Relaxed surfaces of Ti2CuGe4 (Cmcm)

Miller indices refer to the conventional cell with roughly a = 3.7 Å, b = 31.4 Å, c = 3.7 Å. A slab's termination, or an adsorbate's site, needn't be the most stable one. Unless it was free, the lattice is the bulk crystal's, which may come from another functional.

A (010) slab (2 Cu, 8 Ge and 4 Ti atoms), relaxed in r2SCAN:
14
Lattice="3.6638 0 0 0 3.6753 0 0 0 28.8882" pbc="T T F"
Ge 0 2.756 7.401
Ti 1.832 0.919 7.959
Ge 0 0.919 10.043
Ge 1.832 2.756 10.04
Ti 0 2.756 12.09
Ge 1.832 0.919 12.813
Cu 0 0.919 14.446
Cu 1.832 2.756 14.442
Ge 0 2.756 16.075
Ti 1.832 0.919 16.798
Ge 0 0.919 18.848
Ge 1.832 2.756 18.845
Ti 0 2.756 20.929
Ge 1.832 0.919 21.487

A (171) slab (10 Cu, 40 Ge and 20 Ti atoms), relaxed in r2SCAN:
70
Lattice="5.1895 0 0 1.3257 18.3723 0 0 0 24.3687" pbc="T T F"
Ge 1.898 2.989 7.27
Ge 0.599 6.011 7.414
Ge 3.205 6.019 7.429
Ge 3.28 11.061 7.402
Ge 4.546 14.107 7.537
Ge 1.874 8.988 7.568
Ge 1.922 14.107 7.578
Cu 0.585 0.882 7.701
Cu 3.199 0.882 7.707
Ti 4.465 8.49 7.729
Ti 4.498 3.452 7.832
Ge 3.219 17.175 7.817
Ti 5.812 16.594 7.892
Ti 5.845 11.577 7.962
Ge 4.489 1.629 9.646
Ge 0.608 4.72 9.786
Ge 3.186 4.712 9.782
Ti 1.89 7.158 9.799
Ge 5.831 9.737 9.788
Ge 1.927 12.853 9.919
Ge 4.514 12.854 9.9
Ti 3.221 15.261 9.928
Cu 1.944 17.927 9.926
Cu 4.494 17.929 9.931
Ti 1.89 2.252 10.01
Ge 4.487 7.577 10.073
Ti 3.194 10.327 10.091
Ge 5.814 15.802 10.277
Ge 1.887 0.361 11.893
Ti 4.495 5.865 12.035
Ge 0.579 3.404 12.117
Ge 3.188 3.416 12.128
Ge 3.209 8.567 12.072
Ti 4.481 0.969 12.2
Ge 1.92 11.524 12.241
Ti 5.817 13.971 12.169
Cu 1.923 16.653 12.183
Cu 4.511 16.659 12.186
Ge 1.9 6.373 12.297
Ti 5.804 9.075 12.334
Ge 4.53 11.537 12.252
Ge 3.222 14.579 12.475
Ge 5.81 17.511 14.092
Ti 1.914 4.613 14.278
Ge 0.622 7.363 14.295
Ti 3.219 12.688 14.358
Cu 1.941 15.383 14.438
Cu 4.491 15.386 14.443
Ti 3.213 18.052 14.44
Ge 0.595 2.086 14.469
Ge 3.181 2.087 14.45
Ge 4.467 5.204 14.581
Ti 3.218 7.782 14.569
Ge 1.923 10.228 14.587
Ge 4.501 10.22 14.583
Ge 5.81 13.311 14.723
Ti 4.453 3.363 16.407
Ti 5.801 11.488 16.536
Ti 5.811 16.719 16.477
Ti 0.644 6.45 16.64
Ge 3.215 16.138 16.552
Cu 1.909 14.058 16.662
Cu 4.523 14.058 16.667
Ge 0.563 0.833 16.832
Ge 3.186 0.833 16.791
Ge 3.235 5.952 16.801
Ge 1.904 8.921 16.939
Ge 1.829 3.88 16.967
Ge 4.51 8.929 16.955
Ge 3.211 11.951 17.099

A (151) slab (10 Cu, 40 Ge and 20 Ti atoms), relaxed in r2SCAN with the first 27 atoms held:
70
Lattice="5.1895 0 0 -1.2771 17.2379 0 0 0 26.5343" pbc="T T F"
Cu 0.618 3.734 11.221
Cu 3.213 3.739 11.223
Ti 1.912 1.058 11.534
Ge 4.506 1.74 11.811
Ge -0.667 15.921 11.97
Ge 1.928 15.928 11.972
Ge 3.221 12.937 12.158
Ti 0.626 13.496 12.385
Ti -0.675 10.239 12.462
Ge 1.92 10.798 12.689
Ge 0.618 7.814 12.878
Ge 3.213 7.807 12.875
Ge 1.912 4.757 13.036
Ti 4.506 5.439 13.313
Cu 0.61 2.763 13.627
Cu 3.205 2.758 13.625
Ti 4.498 0.082 13.938
Ge 1.904 0.764 14.215
Ge 1.92 14.945 14.374
Ge -0.675 14.951 14.376
Ge 0.618 11.961 14.562
Ti 3.213 12.52 14.789
Ti 1.912 9.262 14.866
Ge -0.683 9.821 15.093
Ge 0.61 6.831 15.279
Ge 3.205 6.837 15.282
Ge 4.498 3.78 15.44
Ge 3.273 14.839 7.285
Ge 1.926 12.747 7.712
Ti 0.659 15.192 7.796
Ge 0.643 9.794 7.872
Ge 3.25 9.799 7.888
Ti -0.686 12.298 7.912
Ge 1.919 6.779 8.119
Ti 4.516 7.319 8.62
Cu 0.605 4.768 8.828
Cu 3.23 4.761 8.83
Ge 1.915 2.745 9.214
Ti 4.515 2.116 9.344
Ge -0.675 16.954 9.319
Ge 1.926 16.933 9.372
Ge 0.646 13.801 9.852
Ti 3.204 14.405 10.04
Ti 1.919 11.227 10.105
Ge -0.679 11.658 10.324
Ge 0.633 8.814 10.386
Ge 3.206 8.814 10.391
Ge 4.51 5.759 10.667
Ti 1.916 6.386 10.933
Ti 1.906 4.416 15.662
Cu 0.638 1.782 16.051
Cu 3.174 1.777 16.058
Ti 0.635 16.353 16.307
Ge 3.227 17.019 16.589
Ge -0.647 13.941 16.828
Ge 1.941 13.932 16.773
Ti 4.479 8.304 17.137
Ti 0.676 11.526 17.14
Ge 3.275 10.886 17.269
Ge 1.848 8.866 17.614
Ge 0.571 5.869 17.819
Ge 3.194 5.893 17.791
Ti 4.499 3.393 17.913
Ge 1.909 2.782 18.047
Cu 3.208 0.727 18.448
Cu 0.583 0.765 18.437
Ti 3.23 15.444 18.594
Ge 0.618 15.941 19.123
Ge -0.775 12.815 19.154
Ge 1.81 13.228 19.229

A (131) slab (10 Cu, 40 Ge and 20 Ti atoms), relaxed in r2SCAN:
70
Lattice="5.1895 0 0 1.3095 16.4382 0 0 0 26.8676" pbc="T T F"
Ge 1.925 9.27 7.439
Ge 0.602 2.886 7.469
Ge 3.182 3.061 7.503
Ge 4.593 0.073 7.889
Ti 4.518 9.674 7.9
Ti 1.952 0.699 8.302
Cu 0.637 7.307 8.381
Cu 3.225 7.313 8.378
Ge 4.481 14.544 8.556
Ge 1.943 5.312 8.904
Ti 1.892 14.092 8.864
Ge 3.204 11.691 9.084
Ge 5.82 11.683 9.111
Ti 4.548 4.687 9.17
Ge 0.647 2.379 9.968
Ge 3.248 2.373 9.964
Ge 4.52 8.5 10.102
Ti 1.923 9.242 10.245
Ge 3.276 15.829 10.544
Ti 4.52 0.049 10.701
Cu 0.666 6.585 10.868
Cu 3.184 6.573 10.856
Ti 4.506 13.341 11.191
Ge 1.907 13.871 11.376
Ti 1.936 4.087 11.671
Ge 4.527 4.749 11.81
Ge 3.224 11.001 11.773
Ge 5.804 11 11.771
Ge 0.64 1.769 12.524
Ge 3.227 1.758 12.519
Ge 1.924 7.937 12.516
Ti 4.515 8.656 12.719
Ge 5.825 15.327 13.065
Ti 3.223 15.894 13.191
Cu 0.622 6.067 13.438
Cu 3.226 6.07 13.43
Ti 1.934 12.682 13.677
Ge 4.522 13.248 13.802
Ti 4.522 3.481 14.148
Ge 3.207 10.368 14.343
Ge 5.81 10.38 14.349
Ge 1.924 4.201 14.351
Ge 0.623 1.137 15.095
Ge 3.233 1.138 15.096
Ge 4.51 7.389 15.058
Ti 1.912 8.051 15.197
Ge 3.25 14.704 15.491
Ti 5.841 15.234 15.677
Cu 0.663 5.565 16.012
Cu 3.181 5.552 16
Ti 4.517 12.089 16.167
Ge 1.881 12.747 16.324
Ti 1.925 2.895 16.623
Ge 4.517 3.638 16.765
Ge 3.201 9.758 16.9
Ge 5.79 9.765 16.903
Ti 4.49 7.45 17.697
Ge 0.643 0.446 17.783
Ge 3.217 0.455 17.757
Ge 1.904 6.826 17.963
Ti 3.265 14.484 18.004
Ge 5.866 14.032 18.312
Cu 0.623 4.824 18.49
Cu 3.211 4.83 18.487
Ti 1.896 11.438 18.565
Ti 4.519 2.464 18.968
Ge 4.444 12.065 18.979
Ge 1.922 2.868 19.428
Ge 5.855 9.076 19.365
Ge 3.246 9.251 19.398

A (061) slab (8 Cu, 32 Ge and 16 Ti atoms), relaxed in r2SCAN:
56
Lattice="3.6638 0 0 1.8319 19.4071 0 0 0 26.3349" pbc="T T F"
Ge 3.664 8.697 7.173
Ge 3.664 12.274 7.561
Cu 3.664 2.858 7.946
Ti 3.664 5.967 7.934
Ge 1.832 16.512 8.249
Ge 3.664 0.479 8.372
Ge 1.832 4.26 8.511
Ti 1.832 10.5 8.644
Ge 1.832 7.762 8.681
Ti 1.832 13.801 8.855
Cu 1.832 1.814 9.283
Ti 3.664 18.285 9.668
Ge 3.664 15.611 9.787
Ge 3.664 12.236 10.003
Ge 3.664 6.613 10.384
Ge 3.664 9.729 10.354
Ti 3.664 3.824 10.597
Cu 3.664 0.803 10.832
Ge 1.832 14.56 11.471
Ge 1.832 17.801 11.477
Ti 1.832 8.272 11.597
Ge 1.832 2.167 11.727
Ge 1.832 5.492 11.799
Ti 1.832 11.794 11.849
Cu 3.664 19.202 12.418
Ti 3.664 16.224 12.678
Ge 3.664 10.201 12.895
Ge 3.664 13.526 13.001
Ge 3.664 4.408 13.334
Ge 3.664 7.733 13.439
Ti 3.664 1.71 13.657
Cu 1.832 18.138 13.917
Ti 1.832 6.14 14.486
Ge 1.832 12.442 14.535
Ge 1.832 15.767 14.608
Ti 1.832 9.662 14.738
Ge 1.832 0.133 14.858
Ge 1.832 3.373 14.864
Cu 3.664 17.131 15.503
Ti 3.664 14.11 15.738
Ge 3.664 8.204 15.981
Ge 3.664 11.321 15.951
Ge 3.664 5.697 16.332
Ge 3.664 2.322 16.548
Ti 1.832 19.055 16.667
Cu 1.832 16.119 17.052
Ti 1.832 4.133 17.48
Ti 1.832 7.434 17.691
Ge 1.832 10.172 17.654
Ge 1.832 13.674 17.823
Ge 3.664 17.454 17.963
Ge 1.832 1.422 18.086
Ti 3.664 11.967 18.401
Cu 3.664 15.076 18.389
Ge 3.664 5.66 18.774
Ge 3.664 9.236 19.162

A (170) slab (8 Cu, 32 Ge and 16 Ti atoms), relaxed in r2SCAN:
56
Lattice="3.6753 0 0 0 20.4818 0 0 0 24.9112" pbc="T T F"
Ge 0.919 18.839 7.163
Ge 0.919 9.943 7.413
Cu 0.919 4.167 7.512
Ge 0.919 15.432 7.522
Ti 0.919 1.093 7.731
Ge 0.919 6.566 7.761
Ti 0.919 12.618 7.99
Ge 2.756 2.825 8.18
Ge 2.756 19.849 8.613
Ti 2.756 17.162 8.72
Cu 2.756 5.306 8.762
Ge 2.756 14.301 8.773
Ti 2.756 8.244 8.941
Ge 2.756 10.903 8.902
Ge 0.919 0.581 10.221
Ti 0.919 3.378 10.233
Cu 0.919 6.404 10.235
Ge 0.919 17.91 10.412
Ge 0.919 12.079 10.52
Ti 0.919 14.894 10.611
Ge 0.919 8.845 10.72
Ge 2.756 5.106 11.219
Ge 2.756 1.802 11.547
Ge 2.756 16.535 11.579
Ti 2.756 19.498 11.555
Cu 2.756 7.522 11.742
Ti 2.756 10.51 11.815
Ge 2.756 13.254 11.915
Ge 0.919 2.966 12.996
Ti 0.919 5.71 13.097
Cu 0.919 8.698 13.169
Ge 0.919 20.167 13.332
Ge 0.919 14.418 13.364
Ti 0.919 17.204 13.357
Ge 0.919 11.114 13.692
Ge 2.756 7.375 14.192
Ti 2.756 1.326 14.301
Ge 2.756 4.141 14.391
Ge 2.756 18.792 14.499
Cu 2.756 9.816 14.677
Ti 2.756 12.842 14.678
Ge 2.756 15.639 14.69
Ge 0.919 5.317 16.009
Ti 0.919 7.976 15.97
Ge 0.919 1.919 16.138
Cu 0.919 10.914 16.15
Ti 0.919 19.54 16.191
Ge 0.919 16.852 16.298
Ge 0.919 13.395 16.731
Ti 2.756 3.602 16.921
Ge 2.756 9.654 17.151
Ti 2.756 15.127 17.181
Ge 2.756 0.788 17.389
Cu 2.756 12.053 17.399
Ge 2.756 6.277 17.498
Ge 2.756 17.863 17.748
